Relaxed surfaces of NbNiB2 (Pnma)

Miller indices refer to the conventional cell with roughly a = 6.0 Å, b = 3.1 Å, c = 8.2 Å. A slab's termination, or an adsorbate's site, needn't be the most stable one. Unless it was free, the lattice is the bulk crystal's, which may come from another functional.

A (001) slab (16 B, 8 Nb and 8 Ni atoms), relaxed in r2SCAN:
32
Lattice="3.1251 0 0 0 5.9966 0 0 0 29.7697" pbc="T T F"
B 2.344 2.083 7.45
Ni 2.344 0.09 7.835
Nb 0.781 3.764 7.798
B 0.781 1.446 7.86
B 2.344 4.57 9.394
Ni 0.781 5.978 9.671
Nb 2.344 2.174 9.874
B 0.781 4.01 10.148
B 0.781 1.02 11.46
Nb 2.344 5.191 11.755
Ni 0.781 2.983 11.911
B 2.344 1.545 12.219
B 0.781 4.418 13.473
Ni 2.344 2.982 13.781
Nb 0.781 0.773 13.928
B 2.344 4.946 14.22
B 2.344 1.948 15.55
Nb 0.781 3.771 15.842
Ni 2.344 5.98 15.989
B 0.781 1.42 16.297
B 2.344 4.543 17.55
Ni 0.781 5.981 17.859
Nb 2.344 2.193 18.015
B 0.781 4.018 18.31
B 0.781 1.012 19.622
Nb 2.344 5.173 19.896
Ni 0.781 2.98 20.099
B 2.344 1.571 20.376
Ni 2.344 3.089 21.935
B 0.781 4.444 21.91
Nb 0.781 0.766 21.972
B 2.344 5.082 22.319

A (210) slab (40 B, 20 Nb and 20 Ni atoms), relaxed in r2SCAN:
80
Lattice="8.1589 0 0 0 8.6616 0 0 0 24.5191" pbc="T T F"
Ni 7.212 0.478 7.507
Ni 5.027 4.809 7.507
B 7.522 2.449 7.56
B 4.716 6.78 7.56
B 2.812 2.203 7.805
B 1.267 6.534 7.805
Nb 5.154 2.04 8.008
B 6.826 3.991 7.954
Nb 7.085 6.37 8.008
B 5.413 8.321 7.954
Nb 1.069 4.158 8.07
Nb 3.011 8.489 8.07
Ni 0.99 1.531 8.372
B 3.453 3.704 8.358
Ni 3.089 5.862 8.372
B 0.627 8.035 8.358
B 4.709 0.414 9.592
Ni 7.26 2.675 9.591
B 7.53 4.745 9.592
Ni 4.978 7.006 9.591
B 1.359 0.177 9.857
B 2.72 4.508 9.857
Nb 5.159 4.316 10.035
Nb 7.079 8.647 10.035
Nb 2.992 2.073 10.166
Nb 1.088 6.404 10.166
B 5.458 1.933 10.291
B 6.78 6.264 10.291
B 0.641 1.658 10.575
Ni 0.967 3.772 10.64
B 3.438 5.989 10.575
Ni 3.112 8.103 10.64
Ni 5.006 0.559 11.691
Ni 7.233 4.89 11.691
B 4.71 2.69 11.766
B 7.528 7.021 11.766
B 1.375 2.412 12.064
B 2.704 6.742 12.064
Nb 7.084 2.221 12.232
Nb 5.155 6.551 12.232
Nb 1.075 0.035 12.287
Nb 3.004 4.365 12.287
B 5.455 4.174 12.455
B 6.784 8.505 12.455
Ni 3.153 1.696 12.828
B 0.631 3.895 12.753
Ni 0.926 6.027 12.828
B 3.449 8.226 12.753
B 7.518 0.597 13.944
Ni 5.047 2.814 13.879
B 4.72 4.928 13.944
Ni 7.192 7.145 13.879
B 2.701 0.322 14.228
B 1.379 4.653 14.228
Nb 5.167 0.182 14.353
Nb 7.071 4.513 14.353
Nb 1.079 2.27 14.484
Nb 3 6.6 14.484
B 6.8 2.078 14.662
B 5.439 6.409 14.662
B 3.45 1.841 14.927
Ni 3.181 3.911 14.928
B 0.629 6.172 14.927
Ni 0.899 8.242 14.928
Ni 7.169 0.724 16.147
Ni 5.07 5.055 16.147
B 7.532 2.881 16.161
B 4.706 7.212 16.161
Nb 5.148 2.428 16.449
Nb 7.09 6.759 16.449
Nb 3.005 0.216 16.511
Nb 1.074 4.546 16.511
B 2.746 2.595 16.565
B 1.333 6.926 16.565
B 5.347 0.052 16.714
B 6.891 4.383 16.714
Ni 0.947 1.777 17.012
B 3.443 4.137 16.959
Ni 3.132 6.108 17.012
B 0.637 8.467 16.959

A (101) slab (24 B, 12 Nb and 12 Ni atoms), relaxed in r2SCAN:
48
Lattice="3.1251 0 0 0 10.1255 0 0 0 28.1673" pbc="T T F"
Ni 2.344 4.014 7.463
Ni 0.781 9.189 7.452
B 0.781 1.153 7.722
B 2.344 1.941 7.713
Nb 2.344 6.986 8.059
B 0.781 5.188 8.298
Nb 2.344 0.179 9.244
B 2.344 4.893 9.213
B 0.781 8.274 9.248
Nb 0.781 2.883 9.271
B 2.344 8.007 10.137
Nb 0.781 6.153 10.535
B 0.781 1.012 10.899
B 2.344 1.937 10.886
Ni 2.344 4.053 11.117
Ni 0.781 9.094 11.096
Ni 0.781 2.534 12.221
Ni 2.344 7.598 12.217
B 2.344 5.56 12.444
B 0.781 4.643 12.461
Nb 2.344 0.404 12.8
B 0.781 8.698 13.193
B 0.781 1.716 14.106
Nb 2.344 3.717 14.089
Nb 0.781 6.408 14.078
B 2.344 8.41 14.062
B 2.344 1.427 14.974
Nb 0.781 9.722 15.367
B 0.781 4.566 15.724
B 2.344 5.483 15.707
Ni 2.344 7.591 15.946
Ni 0.781 2.527 15.95
Ni 2.344 1.031 17.072
Ni 0.781 6.072 17.051
B 0.781 8.189 17.281
B 2.344 9.113 17.269
Nb 2.344 3.973 17.632
B 0.781 2.118 18.03
B 2.344 1.852 18.92
Nb 2.344 7.242 18.897
Nb 0.781 9.947 18.923
B 0.781 5.233 18.954
B 2.344 4.937 19.869
Nb 0.781 3.14 20.108
B 2.344 8.973 20.445
B 0.781 8.185 20.455
Ni 2.344 0.936 20.716
Ni 0.781 6.111 20.705

A (102) slab (32 B, 16 Nb and 16 Ni atoms), relaxed in r2SCAN:
64
Lattice="3.1251 0 0 0 14.5053 0 0 0 27.5805" pbc="T T F"
Nb 2.344 14.468 7.557
Nb 2.344 3.51 7.691
Ni 2.344 11.581 7.868
Ni 2.344 7.813 8.105
B 0.781 1.634 8.152
B 0.781 12.897 8.334
B 2.344 5.723 8.396
B 0.781 4.908 8.575
B 2.344 9.718 8.74
B 0.781 8.879 8.858
B 2.344 1.671 9.09
B 2.344 12.92 9.291
Ni 0.781 6.689 9.473
Ni 0.781 2.983 9.691
Nb 0.781 11.006 9.965
Nb 0.781 0.057 10.125
Nb 2.344 4.909 10.749
Nb 2.344 8.452 10.85
Ni 2.344 1.972 11.205
Ni 2.344 12.747 11.337
B 0.781 6.579 11.537
B 0.781 3.335 11.765
B 2.344 10.669 11.81
B 2.344 0.105 12.087
B 0.781 9.797 12.109
B 0.781 13.748 12.409
B 2.344 6.6 12.456
B 2.344 3.36 12.674
Ni 0.781 11.666 12.866
Ni 0.781 7.956 13.001
Nb 0.781 1.453 13.343
Nb 0.781 5.025 13.46
Nb 2.344 9.849 14.121
Nb 2.344 13.421 14.237
Ni 2.344 6.918 14.579
Ni 2.344 3.208 14.715
B 0.781 11.514 14.906
B 0.781 8.274 15.124
B 2.344 1.126 15.171
B 0.781 0.264 15.494
B 2.344 5.077 15.471
B 0.781 4.205 15.771
B 2.344 11.54 15.815
B 2.344 8.295 16.043
Ni 0.781 2.128 16.244
Ni 0.781 12.902 16.375
Nb 0.781 6.422 16.731
Nb 0.781 9.965 16.832
Nb 2.344 0.312 17.456
Nb 2.344 3.868 17.616
Ni 2.344 11.891 17.889
Ni 2.344 8.185 18.107
B 0.781 1.954 18.29
B 0.781 13.203 18.49
B 2.344 5.995 18.722
B 0.781 5.156 18.841
B 2.344 9.966 19.006
B 2.344 1.977 19.246
B 0.781 9.151 19.184
B 2.344 13.24 19.429
Ni 0.781 7.061 19.475
Ni 0.781 3.293 19.713
Nb 0.781 11.364 19.889
Nb 0.781 0.406 20.023

A (201) slab (32 B, 16 Nb and 16 Ni atoms), relaxed in r2SCAN:
64
Lattice="3.1251 0 0 0 17.3848 0 0 0 26.5911" pbc="T T F"
B 0.781 2.935 7.628
B 2.344 3.62 7.75
Ni 2.344 5.693 8.094
B 0.781 17.015 8.24
B 2.344 16.451 8.431
Nb 2.344 1.508 8.692
Ni 2.344 12.387 8.764
Nb 0.781 14.706 8.925
B 0.781 6.589 9.223
Ni 0.781 10.548 9.331
Nb 2.344 8.387 9.458
Nb 0.781 4.129 9.553
B 2.344 6.057 10.019
B 0.781 12.586 10.072
Ni 0.781 17.263 10.214
B 2.344 13.493 10.378
B 0.781 1.879 10.537
B 2.344 2.764 10.794
Ni 2.344 15.522 10.815
B 0.781 9.277 10.956
Nb 2.344 11.219 11.439
Ni 2.344 4.734 11.646
Nb 0.781 6.901 11.63
B 2.344 8.777 11.739
B 0.781 16.269 12.043
Nb 2.344 0.757 12.186
Nb 0.781 13.796 12.17
Ni 0.781 2.965 12.252
B 2.344 15.746 12.802
Ni 0.781 9.561 12.949
B 0.781 4.918 13.089
B 0.781 11.583 13.248
B 2.344 5.802 13.343
B 2.344 12.467 13.503
Ni 2.344 7.824 13.642
B 0.781 1.639 13.789
Ni 2.344 14.419 14.339
Nb 2.344 3.589 14.421
Nb 0.781 16.628 14.405
B 2.344 1.116 14.548
B 0.781 8.608 14.852
Ni 0.781 12.651 14.945
Nb 2.344 10.484 14.961
Nb 0.781 6.166 15.152
B 2.344 8.108 15.635
Ni 0.781 1.863 15.776
B 0.781 14.621 15.798
B 2.344 15.505 16.054
B 0.781 3.892 16.213
Ni 2.344 0.122 16.377
B 2.344 4.799 16.519
B 0.781 11.328 16.572
Nb 2.344 13.256 17.038
Nb 0.781 8.998 17.133
Ni 2.344 6.837 17.26
B 2.344 10.796 17.369
Nb 2.344 2.679 17.666
Ni 0.781 4.998 17.827
Nb 0.781 15.877 17.899
B 0.781 0.933 18.16
B 2.344 0.369 18.351
Ni 0.781 11.692 18.497
B 0.781 13.764 18.841
B 2.344 14.45 18.963
